Relaxed structures: amorphous SiO2/HfO2 with an oxide layer of 50% Na and 50% V

Each slab has the added oxide between SiO2 below and HfO2 above. Learned potentials melted, quenched and relaxed it. DFT then relaxed only its middle, for up to 12 steps.

A slab (Hf24Na4O108Si24V4), relaxed in r2SCAN:
164
Lattice="10.5 0 0 0 10.5 0 0 0 29" pbc="T T F"
O 7.487 4.775 5.218
O 4.785 4.361 5.328
O 6.222 2.207 5.49
O 2.153 3.563 5.688
O 9.976 4.324 5.652
O 9.567 6.902 5.684
Si 6.265 3.812 5.777
O 1.538 8.068 5.904
O 0.274 1.742 5.977
Si 8.825 5.439 5.981
O 8.296 1.01 6.144
O 9.984 9.557 6.072
O 6.051 10.086 6.051
Si 0.625 3.317 6.222
Si 3.409 4.463 6.21
O 2.889 5.972 6.232
O 4.306 8.141 6.308
Si 10.488 8.053 6.421
Si 6.728 1.001 6.474
Si 9.77 0.587 6.565
Si 2.859 7.511 6.672
Si 5.507 8.925 7.054
O 6.395 3.799 7.397
O 8.242 5.737 7.468
O 6.797 7.999 7.492
O 3.838 4.085 7.745
O 0.604 3.731 7.776
O 6.477 1.127 8.102
O 0.049 7.833 8.073
O 9.853 0.628 8.172
Si 7.15 6.618 8.285
O 2.609 7.785 8.256
Si 5.287 4.387 8.406
O 4.895 9.647 8.372
O 5.663 5.964 8.473
O 1.783 5.373 8.964
Si 5.926 0.087 9.231
Si 1.136 3.887 9.388
Si 0.272 0.945 9.471
O 1.294 2.17 9.463
Si 2.319 6.742 9.506
Si 0.294 8.587 9.495
O 1.118 10.021 9.543
O 7.677 7.076 9.732
O 5.34 3.641 9.815
O 7 9.677 10.012
Na 3.265 9.426 10.065
O 9.436 8.92 10.236
O 10.303 4.324 10.299
O 4.905 0.646 10.354
O 1.211 7.585 10.369
O 3.593 6.688 10.477
Si 7.94 8.455 10.546
O 7.734 4.246 10.675
O 9.816 1.152 10.775
O 2.331 3.904 10.801
Si 6.287 3.749 11.134
Si 9.164 4.463 11.423
O 6.321 2.27 11.809
Si 5.046 1.274 11.857
O 5.539 4.751 12.124
Hf 3.759 5.499 12.081
O 7.806 8.16 12.109
Si 10.058 1.778 12.249
O 3.664 2.006 12.159
Si 2.382 3.002 12.171
O 9.106 5.831 12.29
O 1.13 2.049 12.505
O 9.296 3.192 12.456
O 5.283 0.086 12.915
O 2.676 4.209 13.217
Si 8.339 7.007 13.181
O 9.549 0.667 13.335
O 4.024 6.716 13.497
O 7.005 6.481 13.911
O 9.356 7.649 14.256
Si 5.747 0.078 14.487
O 7.028 1.125 14.568
Hf 5.418 7.313 14.775
V 8.716 0.792 14.885
O 6.272 9.153 14.934
O 3.76 8.712 15.144
Na 2.887 5.232 15.318
O 4.637 0.871 15.367
O 9.155 2.202 15.534
O 2.576 2.804 15.619
O 1.265 7.685 15.746
O 8.896 10.015 16.046
V 2.43 8.899 16.117
O 1.714 10.438 16.148
Na 7.005 3.005 16.163
O 5.02 6.09 16.21
Hf 9.755 7.987 16.195
V 3.799 2.049 16.384
Na 0.543 2.811 16.38
O 4.827 3.277 16.885
O 8.378 6.818 16.87
O 2.795 5.174 17.76
O 2.872 8.881 17.824
O 3.241 1.372 17.921
O 7.288 1.504 17.899
O 10.38 9.221 17.926
Hf 5.054 5.222 18.029
O 0.179 6.595 17.959
O 10.434 1.338 18.056
O 10.479 4.178 18.139
O 6.986 4.458 18.115
Hf 1.568 0.109 18.383
Hf 8.75 0.253 18.431
Hf 8.805 5.498 18.406
V 1.455 5.453 18.738
O 4.861 6.794 19.081
Hf 6.998 2.711 19.534
Hf 10.434 2.746 19.68
Hf 10.341 8.04 19.666
Hf 3.645 8.208 19.676
Hf 3.707 2.34 19.828
O 4.851 4.027 19.753
O 8.876 6.746 19.833
O 1.784 6.76 19.797
O 1.695 1.575 19.852
O 8.727 1.594 19.946
O 5.405 1.552 19.956
O 8.701 4.074 20.033
O 1.588 4.187 20.029
O 1.636 9.388 20.023
O 8.896 9.486 19.98
O 4.895 9.503 20.113
O 3.41 3 21.738
O 6.913 2.997 21.736
O 10.408 2.999 21.735
O 6.908 8.248 21.735
O 10.409 8.248 21.738
O 3.415 8.25 21.742
O 3.41 0.278 21.934
O 6.908 0.277 21.934
O 10.41 0.275 21.932
O 3.411 5.528 21.932
O 6.911 5.526 21.93
O 10.411 5.527 21.932
Hf 1.66 4.415 22.22
Hf 5.16 4.414 22.218
Hf 8.659 4.414 22.219
Hf 1.66 9.665 22.223
Hf 5.159 9.663 22.224
Hf 8.658 9.664 22.22
Hf 3.41 1.751 23.322
Hf 6.91 1.751 23.323
Hf 10.409 1.751 23.32
Hf 3.412 6.999 23.324
Hf 6.911 7 23.32
Hf 10.411 7 23.323
O 1.659 0.606 23.747
O 5.158 0.604 23.749
O 8.66 0.605 23.745
O 1.657 3.047 23.693
O 5.161 3.046 23.694
O 8.66 3.048 23.696
O 1.661 5.854 23.747
O 5.162 5.853 23.745
O 8.661 5.855 23.744
O 1.659 8.296 23.698
O 5.163 8.295 23.7
O 8.657 8.297 23.695

A slab (Hf24Na4O108Si24V4), relaxed in r2SCAN:
164
Lattice="10.5 0 0 0 10.5 0 0 0 29" pbc="T T F"
O 8.751 1.072 5.217
O 0.899 1.515 5.334
O 9.747 3.645 5.425
O 7.981 8.925 5.495
O 6.188 0.344 5.695
O 3.649 1.097 5.749
O 9.071 6.394 5.701
Si 9.928 2.061 5.805
Si 7.746 10.481 5.934
O 7.373 4.471 6.074
Si 8.949 4.845 6.206
Si 2.13 1.106 6.332
Si 8.864 7.868 6.376
Si 5.07 1.144 6.547
O 10.311 8.581 6.455
O 5.533 2.681 6.714
O 1.906 10.106 6.909
Si 6.373 3.944 7.224
O 9.815 1.931 7.434
O 8.029 0.079 7.54
O 2.064 2.247 7.466
O 5.334 5.141 7.565
Si 0.784 9.171 7.592
O 9.45 4.824 7.763
O 8.181 7.773 7.861
O 4.922 0.519 8.047
O 1.421 7.861 8.278
Si 9.256 0.728 8.373
O 7.304 3.575 8.518
O 10.433 10.126 8.604
O 3.167 4.187 8.714
Si 4.35 5.271 8.834
Si 2.384 2.801 8.929
O 3.718 6.763 8.913
Si 8.508 4.487 9.093
O 3.245 9.425 9.204
Si 2.716 7.908 9.342
Si 4.048 0.292 9.357
Si 8.155 7.51 9.451
O 3.161 1.591 9.673
O 8.117 5.92 9.72
O 8.649 1.083 9.794
O 1.126 3.074 9.928
O 5.194 5.008 10.122
O 6.862 8.265 10.1
O 8.867 3.586 10.426
O 9.43 8.07 10.353
O 5.005 0.17 10.633
Si 8.329 2.145 10.944
O 2.583 7.782 10.999
O 6.731 2.109 11.365
Si 1.342 2.76 11.504
O 1.089 1.143 11.737
Si 6.587 8.509 11.681
Si 5.851 0.808 11.815
Na 6.18 4.431 11.824
O 2.85 3.24 11.951
Si 9.445 8.187 11.974
O 5.14 7.919 12.067
Si 3.608 7.354 12.191
O 6.772 10.043 12.227
O 9.007 1.541 12.272
O 3.629 5.759 12.274
O 0.369 3.492 12.548
O 7.894 7.881 12.461
O 10.04 9.594 12.525
Si 10.331 0.696 12.675
O 8.111 5.08 12.825
O 10.223 6.974 12.76
Si 3.257 4.398 13.011
O 4.905 1.14 13.094
O 4.676 3.923 13.739
V 9.193 5.849 13.697
O 3.105 7.847 13.663
O 0.157 1.143 14.207
O 2.165 4.604 14.172
Hf 0.784 3.106 14.522
V 3.995 1.082 14.596
O 2.755 2.148 14.631
O 3.041 10.123 14.785
O 9.823 4.574 14.87
O 8.385 6.58 15.048
Si 3.334 8.536 15.098
O 6.874 3.991 15.442
V 5.204 4.369 15.373
O 4.95 5.97 15.606
Na 0.792 10.133 15.722
O 4.805 8.488 15.777
O 5.079 1.21 15.89
Na 6.671 10.041 16.004
Na 2.214 5.239 16.246
O 2.181 8.103 16.171
Hf 8.341 4.967 16.303
O 1.159 3.219 16.486
O 8.788 2.698 16.701
O 4.479 3.597 16.709
Hf 5.244 7.407 17.433
O 6.847 6.046 17.522
O 0.235 0.687 17.72
O 0.515 6.231 17.732
O 3.54 6.167 17.847
O 7.126 1.05 17.853
O 3.344 1.198 17.969
Hf 5.269 2.094 18.006
Hf 1.493 2.235 18.121
O 6.446 8.846 18.056
O 8.864 4.63 18.198
Hf 2.004 7.519 18.157
V 8.59 2.562 18.33
O 3.862 8.599 18.542
O 7.021 3.3 18.847
O 10.203 2.986 19.058
O 1.909 3.978 19.12
O 1.516 9.114 19.247
Hf 0.107 5.102 19.327
O 8.883 9.116 19.275
Hf 7.189 10.159 19.334
O 4.634 3.405 19.35
Hf 7.168 5.305 19.393
Hf 3.347 10.298 19.445
Hf 3.596 5.012 19.513
Hf 10.392 10.295 19.464
O 5.249 0.679 19.746
O 8.722 1.155 19.852
O 5.37 6.234 19.86
O 1.73 1.071 19.979
O 8.843 6.196 20.014
O 1.833 6.378 19.961
O 0.041 5.113 21.579
O 3.533 5.106 21.576
O 7.035 5.107 21.574
O 0.034 10.363 21.573
O 3.535 10.358 21.571
O 7.039 10.356 21.572
O 0.037 2.391 21.765
O 3.536 2.384 21.768
O 7.038 2.383 21.767
O 0.038 7.639 21.767
O 3.536 7.633 21.77
O 7.038 7.633 21.768
Hf 1.784 1.272 22.054
Hf 5.286 1.27 22.055
Hf 8.788 1.271 22.057
Hf 1.786 6.52 22.062
Hf 5.286 6.519 22.059
Hf 8.789 6.522 22.058
Hf 0.037 3.857 23.159
Hf 3.536 3.855 23.159
Hf 7.037 3.855 23.157
Hf 0.038 9.109 23.158
Hf 3.537 9.106 23.156
Hf 7.038 9.106 23.157
O 1.787 5.15 23.538
O 5.285 5.148 23.532
O 8.784 5.149 23.529
O 1.785 10.401 23.526
O 5.286 10.399 23.528
O 8.785 10.399 23.532
O 1.785 2.707 23.583
O 5.287 2.707 23.582
O 8.789 2.707 23.585
O 1.787 7.96 23.586
O 5.287 7.958 23.582
O 8.788 7.958 23.585

A slab (Hf24Na4O108Si24V4), relaxed in r2SCAN:
164
Lattice="10.5 0 0 0 10.5 0 0 0 30" pbc="T T F"
O 8.5 3.417 5.236
O 6.526 1.433 5.754
Si 7.221 2.867 6.156
O 3.839 0.305 6.324
O 5.876 3.805 6.369
Si 9.366 3.855 6.626
Si 5.399 0.698 6.721
O 0.466 3.497 6.846
O 9.153 5.465 6.778
O 6.089 9.77 6.988
O 1.533 9.385 7.175
Si 2.679 0.043 7.472
O 8.234 2.994 7.508
O 3.312 3.668 7.469
O 7.688 7.738 7.566
O 1.906 1.447 7.704
Si 4.943 3.433 7.679
Si 1.785 3.06 7.771
O 5.182 1.82 7.911
Si 8.811 6.591 7.899
O 10.291 7.312 8.091
Si 6.584 8.789 8.156
Si 1.046 8.331 8.354
O 2.461 7.602 8.797
O 5.242 8.067 8.778
O 3.459 9.999 8.818
O 5.672 4.279 8.859
O 8.081 5.749 9.096
O 7.314 9.8 9.205
O 1.367 3.552 9.267
Si 3.756 8.474 9.35
O 0.505 9.265 9.568
Si 7.058 4.625 9.713
O 7.816 3.348 10.22
Si 0.967 3.532 10.848
Si 7.536 10.097 10.81
O 3.867 8.314 10.94
O 6.407 5.449 10.969
O 7.764 1.129 11.101
Si 10.475 9.011 11.089
O 9.991 3.138 11.226
O 8.889 9.255 11.235
Na 3.996 5.747 11.318
O 1.951 2.282 11.428
O 1.468 4.998 11.449
O 0.363 7.497 11.508
O 6.158 9.575 11.61
Si 8.429 2.57 11.677
O 0.882 10.116 11.972
O 3.697 0.125 12.114
Si 4.638 9.248 12.057
V 2.091 0.814 12.335
Si 0.976 6.279 12.414
Si 6.797 5.022 12.499
O 7.458 3.566 12.62
O 9.101 1.761 13.06
O 5.271 5.074 13.082
O 7.768 6.135 13.134
O 2.326 6.899 13.085
O 10.393 5.68 13.411
O 4.468 8.424 13.421
O 1.986 1.292 13.923
Si 8.991 6.008 14.227
Si 3.3 7.564 14.268
O 3.684 3.695 14.509
Si 8.749 1.285 14.561
Si 4.755 4.941 14.628
O 8.507 10.139 14.579
O 9.245 7.54 14.716
O 3.973 6.292 14.973
O 7.339 1.926 15.106
V 2.882 2.336 15.242
O 8.697 4.835 15.251
O 2.659 8.494 15.361
Na 5.875 0.024 15.462
Si 8.673 8.819 15.539
O 5.98 4.753 15.573
O 9.844 1.751 15.668
O 3.971 1.335 15.829
O 7.156 8.399 16.037
Hf 7.399 3.548 16.259
O 1.89 2.961 16.442
O 9.614 9.142 16.774
O 4.624 8.702 16.885
Si 2.989 8.553 17.162
Hf 0.06 2.628 17.331
O 1.835 9.697 17.345
O 5.863 2.902 17.474
O 2.2 7.124 17.493
V 6.187 8.154 17.507
O 6.178 0.287 17.66
O 8.804 3.527 17.705
O 9.473 6.445 17.687
Hf 0.332 7.887 17.793
O 5.888 6.586 17.921
V 5.388 1.519 18.402
O 0.408 1.254 18.567
O 3.696 1.159 18.773
O 7.07 8.748 18.852
Na 8.832 0.115 18.95
O 3.778 4.279 18.952
O 3.412 8.894 19.024
O 0.421 3.955 19.054
Hf 1.999 0.016 19.31
Hf 9.197 5.325 19.275
O 0.216 9.189 19.313
O 7.263 4.639 19.458
Hf 2.138 5.134 19.613
Hf 5.31 5.314 19.724
O 0.621 6.591 19.7
O 6.148 1.799 19.945
O 3.442 6.373 20.417
O 8.754 6.983 20.496
O 8.963 1.826 20.589
O 5.755 7.025 20.702
O 1.72 1.357 20.81
Hf 3.929 8.248 20.846
Na 3.807 2.421 20.864
Hf 0.267 2.663 20.852
Hf 7.416 3.086 20.873
Hf 7.23 8.347 20.88
Hf 0.012 8.102 20.951
O 2.009 9.139 21.236
O 1.81 4.192 21.288
O 5.58 4.168 21.335
O 9.157 4.279 21.266
O 5.523 9.478 21.334
O 8.976 9.398 21.357
O 0.264 2.987 22.986
O 3.762 2.98 22.987
O 7.258 2.984 22.99
O 0.262 8.237 22.986
O 3.763 8.232 22.978
O 7.263 8.235 22.983
O 0.264 0.264 23.173
O 3.764 0.258 23.181
O 7.265 0.263 23.175
O 0.261 5.514 23.184
O 3.762 5.506 23.174
O 7.264 5.51 23.177
Hf 2.01 4.395 23.469
Hf 5.513 4.391 23.468
Hf 9.014 4.398 23.471
Hf 2.013 9.646 23.465
Hf 5.514 9.645 23.465
Hf 9.014 9.646 23.465
Hf 0.265 1.73 24.567
Hf 3.764 1.729 24.571
Hf 7.264 1.728 24.571
Hf 0.264 6.984 24.571
Hf 3.764 6.979 24.562
Hf 7.264 6.982 24.566
O 2.009 3.022 24.943
O 5.509 3.024 24.947
O 9.015 3.022 24.941
O 2.015 8.274 24.937
O 5.512 8.274 24.936
O 9.013 8.276 24.939
O 2.012 0.58 24.994
O 5.516 0.582 24.992
O 9.014 0.581 24.993
O 2.015 5.833 24.995
O 5.513 5.833 24.988
O 9.011 5.834 25

A slab (Hf24Na4O108Si24V4), relaxed in r2SCAN:
164
Lattice="10.5 0 0 0 10.5 0 0 0 29" pbc="T T F"
O 1.021 2.878 5.311
O 8.848 3.365 5.291
O 9.662 0.844 5.442
O 8.934 8.699 5.439
O 3.728 3.622 5.477
O 1.872 5.429 5.498
O 8.555 5.945 5.521
O 5.6 1.878 5.779
Si 10.038 2.383 5.831
O 6.349 4.383 5.773
Si 2.183 3.877 5.907
Si 7.954 4.515 6.037
O 3.03 7.819 6.125
Si 5.149 3.364 6.225
Si 9.135 7.288 6.24
Si 8.817 10.15 6.173
O 4.617 9.996 6.294
O 7.244 10.468 6.29
O 0.26 7.228 6.418
Si 1.817 6.752 6.453
Si 5.798 0.552 6.67
Si 4.233 8.568 6.96
O 5.679 7.827 7.155
O 10.024 2.492 7.459
O 2.139 3.711 7.527
O 8.223 7.359 7.599
O 8.171 4.303 7.653
O 9.385 9.998 7.675
O 4.959 3.397 7.853
O 2.187 6.271 7.965
O 5.723 0.973 8.252
Si 6.803 7.678 8.324
Si 9.48 3.697 8.401
O 0.044 4.913 8.504
O 3.749 8.803 8.474
O 1.15 9.013 8.472
Si 1.66 4.864 8.56
Si 5.112 2.282 8.998
Si 10.202 9.527 8.956
O 6.366 6.383 9.23
O 7.045 8.868 9.447
Si 2.462 8.993 9.431
O 3.626 2.109 9.542
O 10.15 0.41 9.771
O 9.297 2.995 9.866
O 9.555 8.382 9.905
O 2.186 4.684 10.008
O 2.562 10.415 10.174
O 6.02 2.609 10.302
Si 2.635 1.467 10.58
Si 10.168 1.805 10.551
O 1.222 2.198 10.667
O 2.139 8.022 10.741
Si 8.126 8.591 10.663
Si 6.492 6.195 10.824
Na 0.897 5.769 11.247
O 7.682 7.189 11.344
O 7.032 4.752 11.356
O 5.084 6.469 11.579
Si 6.129 3.421 11.691
O 8.347 9.692 11.827
O 9.608 1.474 12.037
O 0.513 9.709 12.031
O 3.273 1.448 12.103
Si 1.662 8.611 12.2
O 4.729 3.995 12.282
Si 9.639 10.424 12.545
Si 4.354 5.525 12.714
O 2.752 5.66 12.784
O 6.805 2.563 12.887
O 2.967 9.275 12.933
O 5.404 0.082 13.213
O 1.077 7.448 13.169
V 3.71 0.304 13.306
O 6.785 8.134 13.697
Na 7.218 6.005 13.813
Si 1.795 6.192 13.997
O 9.663 10.348 14.125
O 0.681 5.066 14.223
O 4.874 5.971 14.161
V 6.344 9.493 14.396
O 3.09 0.854 14.746
V 6.856 2.717 14.692
O 6.385 4.18 15.114
O 8.556 2.582 15.192
O 8.722 5.514 15.415
O 2.529 6.652 15.354
O 0.438 2.101 15.495
Hf 10.149 3.981 15.523
O 7.565 10.099 15.513
O 5.915 1.643 15.6
O 5.16 9.237 15.569
Hf 9.499 0.691 15.918
Hf 4.449 6.296 16.165
O 6.418 6.774 16.265
Hf 2.157 1.511 16.525
O 2.451 3.493 16.513
Na 1.928 8.484 16.727
V 7.909 6.169 16.792
O 0.663 0.057 16.922
Hf 6.091 0.102 17.021
O 3.97 0.588 17.312
O 10.155 4.318 17.38
O 8.189 1.006 17.52
O 8.745 7.546 17.479
O 3.95 7.678 17.502
O 4.576 4.907 17.66
O 7.592 5.049 18.012
Hf 2.799 4.033 18.392
O 6.406 9.034 18.352
O 2.188 1.975 18.576
O 5.936 1.088 18.786
O 1.39 5.075 19.149
Na 0.416 0.692 19.345
Hf 4.015 1.166 19.256
Hf 9.984 4.733 19.319
Hf 4.781 8.015 19.281
Hf 8.058 8.132 19.294
Hf 7.803 1.549 19.437
Hf 5.786 4.858 19.461
O 6.498 6.828 19.577
O 9.389 2.831 19.809
O 4.095 3.204 19.786
O 6.832 3.246 19.768
O 4.051 6.264 19.914
O 9.187 6.494 19.89
O 3.838 9.792 19.883
O 8.695 10.027 19.854
O 0.018 1.219 21.52
O 5.271 1.222 21.54
O 0.019 4.714 21.524
O 5.269 4.72 21.539
O 0.019 8.219 21.522
O 5.272 8.216 21.538
O 2.743 1.218 21.727
O 7.99 1.215 21.724
O 2.745 4.714 21.729
O 7.99 4.716 21.717
O 2.746 8.219 21.729
O 7.991 8.215 21.714
Hf 3.861 2.966 22.025
Hf 9.108 2.966 22.002
Hf 3.862 6.467 22.022
Hf 9.109 6.465 22.002
Hf 3.86 9.969 22.021
Hf 9.107 9.965 22.001
Hf 1.267 1.215 23.11
Hf 6.526 1.214 23.121
Hf 1.271 4.713 23.112
Hf 6.526 4.715 23.118
Hf 1.27 8.216 23.109
Hf 6.528 8.213 23.117
O 2.418 2.963 23.546
O 5.232 2.97 23.498
O 7.674 2.967 23.535
O 10.476 2.965 23.477
O 2.417 6.466 23.539
O 5.231 6.467 23.498
O 7.675 6.466 23.533
O 10.477 6.467 23.476
O 2.416 9.966 23.542
O 5.23 9.969 23.493
O 7.674 9.96 23.535
O 10.475 9.971 23.475

A slab (Hf24Na4O108Si24V4), relaxed in r2SCAN:
164
Lattice="10.5 0 0 0 10.5 0 0 0 29" pbc="T T F"
O 0.058 4.29 5.073
O 0.013 8.662 5.065
O 8.322 10.027 5.143
O 9.067 2.102 5.181
O 1.52 6.485 5.315
O 8.272 7.332 5.338
O 2.605 4.09 5.438
O 2.578 8.879 5.404
O 6.614 1.457 5.462
O 8.034 4.657 5.535
Si 9.26 3.594 5.742
Si 9.034 8.709 5.714
Si 8.101 0.973 5.817
Si 1.323 4.971 5.812
Si 1.286 8.006 5.793
O 4.821 10.1 5.828
O 4.25 2.17 5.922
O 4.728 7.453 5.959
Si 5.319 1.043 6.318
O 4.949 4.838 6.26
Si 8.076 6.075 6.342
Si 3.943 8.838 6.255
Si 3.852 3.66 6.35
Si 5.199 6.271 6.965
O 6.773 6.34 7.226
O 9.126 8.83 7.339
O 8.233 0.871 7.44
O 9.481 3.463 7.359
O 1.112 4.947 7.44
O 9.29 6.03 7.423
O 1.049 8.034 7.405
O 3.565 8.89 7.834
O 5.707 0.946 7.908
O 3.523 3.583 7.91
Si 10.117 4.784 8.063
Si 10.39 8.672 8.341
O 4.507 6.543 8.412
Si 7.152 0.854 8.659
O 1.491 1.993 8.687
O 0.371 10.098 8.945
Si 2.749 2.944 9.116
Si 3.843 7.884 9.068
O 7.39 2.149 9.609
O 10.032 4.691 9.646
O 10.053 7.71 9.588
O 7.331 10.051 9.648
Si 0.712 0.972 9.7
O 3.759 2.027 10.005
O 2.596 7.391 9.981
O 2.261 4.163 10.06
O 4.721 8.819 10.063
O 9.88 1.66 10.264
Si 8.43 2.066 10.861
O 1.699 0.737 10.987
Si 9.688 4.665 11.229
Si 9.878 7.652 11.196
Si 7.562 9.848 11.272
Si 3.118 1.457 11.38
O 8.563 3.538 11.531
O 9.277 6.188 11.628
Si 2.405 7.283 11.601
O 8.775 8.793 11.578
Si 4.634 9.286 11.616
Si 2.111 4.255 11.658
O 7.919 0.845 11.812
O 4.095 0.301 11.938
O 0.866 7.772 11.877
O 6.221 9.275 12.039
O 0.525 4.196 12.05
O 2.634 5.733 12.101
O 2.755 2.842 12.253
O 3.564 8.229 12.291
O 6.39 5.185 13.58
Na 0.963 2.355 14.001
O 9.68 1.16 14.144
Na 7.608 7.278 14.12
O 9.528 8.873 14.526
O 3.014 1.935 14.957
O 4.05 4.528 15.137
V 5.82 4.991 15.086
V 9.456 10.487 15.259
O 9.308 6.503 15.478
O 1.346 7.373 15.742
O 6.012 6.638 15.773
O 7.853 0.077 15.943
V 2.966 3.271 15.858
O 1.315 3.768 15.89
O 6.753 3.852 15.89
V 10.256 7.792 15.868
Na 3.416 6.607 15.997
Na 9.072 4.409 16.15
O 0.313 10.323 16.309
O 5.503 1.921 17.534
Hf 6.723 0.313 17.607
O 3.073 2.873 17.562
O 10.129 8.14 17.618
O 5.847 8.936 17.692
O 3.584 0.124 17.798
O 7.771 5.234 17.822
Hf 6.313 6.887 17.824
O 0.555 1.792 17.947
O 5.185 5.144 17.862
O 2.54 5.514 17.853
O 7.977 2.117 17.988
O 10.477 5.45 17.99
Hf 1.58 0.014 18.073
Hf 1.114 3.759 18.143
Hf 6.567 3.608 18.166
O 2.387 8.609 18.404
Hf 1.28 6.947 18.523
O 8.242 10.271 18.741
O 7.834 7.34 19.037
Hf 4.078 1.726 19.052
O 4.788 7.152 19.214
Hf 9.43 1.525 19.291
O 9.884 3.517 19.302
Hf 4.235 9.095 19.291
Hf 3.847 5.253 19.45
Hf 8.961 5.413 19.521
Hf 9.181 8.703 19.523
O 0.179 10.176 19.594
O 5.476 0.277 19.689
O 4.979 3.432 19.729
O 2.413 0.884 19.828
O 2.228 3.805 19.871
O 10.397 7.152 20.043
O 7.379 4.063 20.06
O 2.341 6.497 20.244
O 8.161 1.29 20.933
O 0.184 1.791 21.136
O 3.203 9.323 21.104
O 10.391 5.029 21.29
O 8.172 6.138 21.32
O 4.756 5.352 21.436
O 8.345 8.969 21.375
O 5.66 8.726 21.517
Hf 1.549 0.176 21.717
Hf 1.263 3.521 21.682
Hf 6.247 3.834 21.703
Hf 6.689 0.072 21.785
O 5.553 1.912 21.857
Hf 1.155 6.783 21.939
O 0.697 8.752 22.053
O 2.576 2.072 22.209
Hf 6.827 7.255 22.464
Hf 9.247 1.757 22.627
O 7.88 3.252 22.749
O 2.191 4.978 22.688
Hf 9.036 5.065 22.845
Hf 4.035 8.892 22.92
O 2.739 7.306 23.146
Hf 9.42 9.036 23.086
O 0.068 0.307 23.238
O 6.757 5.328 23.151
O 8.069 0.213 23.293
Hf 4.162 1.662 23.29
O 10.343 3.445 23.27
Hf 4.045 5.565 23.251
O 10.119 6.725 23.33
O 2.84 10.454 23.45
O 5.353 10.473 23.41
O 5.124 7.278 23.684
O 4.493 3.612 23.765
O 7.886 8.014 23.857

A slab (Hf24Na4O108Si24V4), relaxed in r2SCAN:
164
Lattice="10.5 0 0 0 10.5 0 0 0 29" pbc="T T F"
O 4.976 3.59 5.297
O 7.311 4.863 5.349
O 5.118 6.359 5.358
O 6.064 8.851 5.41
O 5.819 0.955 5.499
O 8.28 0.032 5.63
O 8.697 2.614 5.603
O 0.345 1.408 5.676
O 3.318 1.573 5.776
Si 5.746 4.946 5.814
Si 4.845 2.131 6.049
O 3.46 8.271 6.013
Si 6.719 10.214 6.034
O 9.864 5.05 6.107
Si 5.002 7.804 6.087
Si 9.296 1.217 6.179
Si 8.514 4.124 6.161
Si 1.825 1.175 6.354
O 1.703 10.051 6.359
O 1.164 7.209 6.564
Si 2.095 8.552 6.839
Si 0.31 5.913 7.138
O 5.679 4.941 7.446
O 1.847 2.175 7.642
O 5.481 2.404 7.559
O 7.958 3.794 7.658
O 5.318 7.782 7.687
O 6.62 9.999 7.672
O 9.252 0.925 7.809
O 1.253 4.799 7.871
Si 6.4 3.652 8.13
O 9.771 6.56 8.164
O 2.117 8.838 8.438
Si 1.799 3.466 8.62
Si 5.643 9.071 8.621
O 8.858 8.914 8.838
O 4.357 10.012 8.939
O 3.183 6.609 9.07
Si 9.015 0.039 9.171
O 3.261 3.916 9.195
Si 9.591 7.565 9.409
Si 2.919 9.71 9.601
O 6.397 3.433 9.704
O 0.949 2.875 9.884
Si 3.535 5.296 9.983
O 10.303 0.408 10.079
O 2.315 0.592 10.117
O 0.558 7.554 10.125
O 6.244 8.804 10.096
O 7.763 0.4 10.16
Si 2.135 7.227 10.243
O 8.525 7.124 10.518
Si 0.979 1.397 10.606
O 4.907 5.204 10.83
O 2.872 8.579 10.794
Si 6.657 10.083 11.046
Si 6.174 4.209 11.084
O 2.368 5.791 11.075
O 5.376 0.535 11.322
O 7.502 4.985 11.455
O 3.477 2.567 11.924
Si 8.275 6.314 11.878
O 0.901 1.596 12.18
O 6.027 3.199 12.341
V 4.835 1.836 12.428
O 9.709 5.863 12.445
O 7.165 9.583 12.495
Na 2.643 4.405 12.803
O 7.324 7.061 12.939
O 0.298 3.751 13.55
O 1.515 6.437 13.525
Si 0.657 2.112 13.723
Si 7.049 8.474 13.712
V 0.192 5.473 13.879
O 4.747 1.495 14.023
O 9.822 1.342 14.152
Na 7.272 3.263 14.372
O 3.926 5.692 14.481
O 8.475 8.747 14.521
O 1.832 2.025 14.766
O 5.944 8.582 14.813
O 9.498 6.272 14.909
Na 4.071 9.849 14.971
V 2.625 6.401 15.127
Na 3.751 3.115 15.332
O 2.541 8.119 15.323
Hf 8.923 0.19 15.447
O 7.337 1.345 15.532
O 1.379 5.09 15.503
Si 9.227 7.701 15.613
O 6.795 5.031 15.85
O 10.368 8.793 15.946
O 8.208 7.421 16.828
O 10.082 0.59 17.002
O 2.796 6.419 17.037
O 2.584 3.238 17.236
O 5.287 3.257 17.154
Hf 1.534 8.335 17.227
O 7.798 10.083 17.21
O 5.215 10.198 17.245
O 2.29 10.268 17.198
O 0.026 3.307 17.294
O 7.672 3.21 17.408
V 6.543 4.715 17.4
O 0.258 6.672 17.41
Hf 6.638 1.425 17.485
Hf 1.332 1.597 17.49
O 5.646 6.603 17.459
Hf 6.511 8.478 17.538
Hf 1.33 4.897 17.645
O 7.989 5.232 18.54
Hf 9.227 6.842 18.744
Hf 3.836 10.214 18.745
Hf 3.964 3.208 18.782
Hf 9.171 3.249 18.762
Hf 4.086 6.602 18.762
O 2.876 8.337 18.761
Hf 9.205 10.243 18.764
O 8.031 1.416 18.992
O 2.781 1.471 18.994
O 0.106 8.666 19.015
O 2.792 4.975 19.088
O 7.978 8.463 19.076
O 0.104 1.524 19.224
O 5.298 1.494 19.163
O 5.341 4.857 19.195
O 5.298 8.498 19.216
O 10.474 4.964 19.26
O 4.175 3.24 20.871
O 9.426 3.235 20.871
O 4.178 6.732 20.866
O 9.425 6.737 20.866
O 4.175 10.249 20.863
O 9.424 10.248 20.862
O 1.45 3.238 21.07
O 6.701 3.234 21.06
O 1.448 6.735 21.063
O 6.699 6.73 21.067
O 1.448 10.239 21.06
O 6.697 10.234 21.063
Hf 0.332 1.488 21.355
Hf 5.582 1.485 21.352
Hf 0.334 4.984 21.358
Hf 5.582 4.981 21.357
Hf 0.335 8.487 21.35
Hf 5.588 8.483 21.353
Hf 2.92 6.735 22.449
Hf 2.919 10.239 22.447
Hf 8.17 10.236 22.449
Hf 2.919 3.236 22.457
Hf 8.165 3.232 22.453
Hf 8.17 6.731 22.452
O 4.208 1.488 22.826
O 9.457 1.484 22.827
O 4.21 4.986 22.83
O 9.458 4.986 22.826
O 4.212 8.488 22.819
O 9.462 8.489 22.819
O 1.766 1.484 22.881
O 7.015 1.485 22.878
O 1.769 4.989 22.884
O 7.018 4.98 22.882
O 1.773 8.487 22.872
O 7.023 8.482 22.878
